Relaxed crystal structures

NbSn (P6/mmm), relaxed in r2SCAN:
{"group": "P6/mmm", "cell": {"a": 5.8, "c": 4.814}, "sites": [["Nb", "3f", 0.5, 0, 0], ["Sn", "1a", 0, 0, 0], ["Sn", "2d", "1/3", "2/3", 0.5]]}

Nb2CuAl5 (P4/mmm), relaxed in r2SCAN:
{"group": "P4/mmm", "cell": {"a": 3.812, "c": 8.582}, "sites": [["Nb", "1a", 0, 0, 0], ["Cu", "1c", 0.5, 0.5, 0], ["Nb", "1d", 0.5, 0.5, 0.5], ["Al", "1b", 0, 0, 0.5], ["Al", "4i", 0, 0.5, 0.2401]]}

NbTcB2 (Amm2), relaxed in r2SCAN:
{"group": "Amm2", "cell": {"a": 3.081, "b": 3.205, "c": 8.55}, "sites": [["Nb", "2a", 0, 0, 0.152], ["B", "2a", 0, 0, 0.4482], ["Tc", "2b", 0.5, 0, 0.8638], ["B", "2b", 0.5, 0, 0.5636]]}

Nb3TcSi8 (P4/mmm), relaxed in r2SCAN:
{"group": "P4/mmm", "cell": {"a": 3.244, "c": 16.115}, "sites": [["Tc", "1a", 0, 0, 0], ["Nb", "2h", 0.5, 0.5, 0.2443], ["Nb", "1b", 0, 0, 0.5], ["Si", "2h", 0.5, 0.5, 0.0808], ["Si", "2g", 0, 0, 0.1631], ["Si", "2g", 0, 0, 0.332], ["Si", "2h", 0.5, 0.5, 0.4136]]}

Nb3TcSi8 (I4/mmm), relaxed in r2SCAN:
{"group": "I4/mmm", "cell": {"a": 4.588, "c": 16.079}, "sites": [["Tc", "2a", 0, 0, 0], ["Nb", "2b", 0, 0, 0.5], ["Nb", "4d", 0, 0.5, 0.25], ["Si", "4e", 0, 0, 0.1647], ["Si", "4e", 0, 0, 0.3357], ["Si", "8g", 0, 0.5, 0.0817]]}

Nb3TcSi8 (C222), relaxed in r2SCAN:
{"group": "C222", "cell": {"a": 8.412, "b": 4.707, "c": 8.604}, "sites": [["Tc", "2a", 0, 0, 0], ["Nb", "2c", 0.5, 0, 0.5], ["Nb", "4k", 0.25, 0.25, 0.2489], ["Si", "4e", 0.3429, 0, 0], ["Si", "4f", 0.1527, 0, 0.5], ["Si", "8l", 0.594, 0.2569, 0.247]]}

Nb2GeSi2As (P4mm), relaxed in PBEsol:
{"group": "P4mm", "cell": {"a": 3.461, "c": 7.947}, "sites": [["Si", "2c", 0.5, 0, 0], ["Nb", "1a", 0, 0, 0.2503], ["Nb", "1b", 0.5, 0.5, 0.7455], ["As", "1a", 0, 0, 0.6006], ["Ge", "1b", 0.5, 0.5, 0.3904]]}

Nb2AlSiAs2 (P-4m2), relaxed in PBEsol:
{"group": "P-4m2", "cell": {"a": 3.516, "c": 7.955}, "sites": [["Al", "1a", 0, 0, 0], ["Si", "1b", 0.5, 0.5, 0], ["Nb", "2g", 0, 0.5, 0.2631], ["As", "2g", 0, 0.5, 0.6129]]}

Nb2Si3As (P4mm), relaxed in r2SCAN:
{"group": "P4mm", "cell": {"a": 3.452, "c": 7.974}, "sites": [["Si", "2c", 0.5, 0, 0], ["Nb", "1a", 0, 0, 0.2527], ["Nb", "1b", 0.5, 0.5, 0.7434], ["As", "1a", 0, 0, 0.5959], ["Si", "1b", 0.5, 0.5, 0.3938]]}

Nb2Si3As (P4/nmm), relaxed in r2SCAN:
{"group": "P4/nmm", "origin": 2, "cell": {"a": 3.447, "c": 16.045}, "sites": [["Nb", "2c", 0.25, 0.25, 0.1245], ["Si", "2c", 0.25, 0.25, 0.9568], ["Si", "4f", 0.75, 0.25, 0.2488], ["Nb", "2c", 0.25, 0.25, 0.6227], ["As", "2c", 0.25, 0.25, 0.4443]]}

Nb2Si3Sb (P4mm), relaxed in PBEsol:
{"group": "P4mm", "cell": {"a": 3.494, "c": 8.149}, "sites": [["Si", "2c", 0.5, 0, 0], ["Nb", "1a", 0, 0, 0.2442], ["Nb", "1b", 0.5, 0.5, 0.7559], ["Sb", "1a", 0, 0, 0.5901], ["Si", "1b", 0.5, 0.5, 0.3808]]}

Nb2GeSi2As (P4mm), relaxed in r2SCAN:
{"group": "P4mm", "cell": {"a": 3.485, "c": 7.99}, "sites": [["Si", "2c", 0.5, 0, 0], ["Nb", "1a", 0, 0, 0.2501], ["Nb", "1b", 0.5, 0.5, 0.7455], ["As", "1a", 0, 0, 0.6012], ["Ge", "1b", 0.5, 0.5, 0.3901]]}
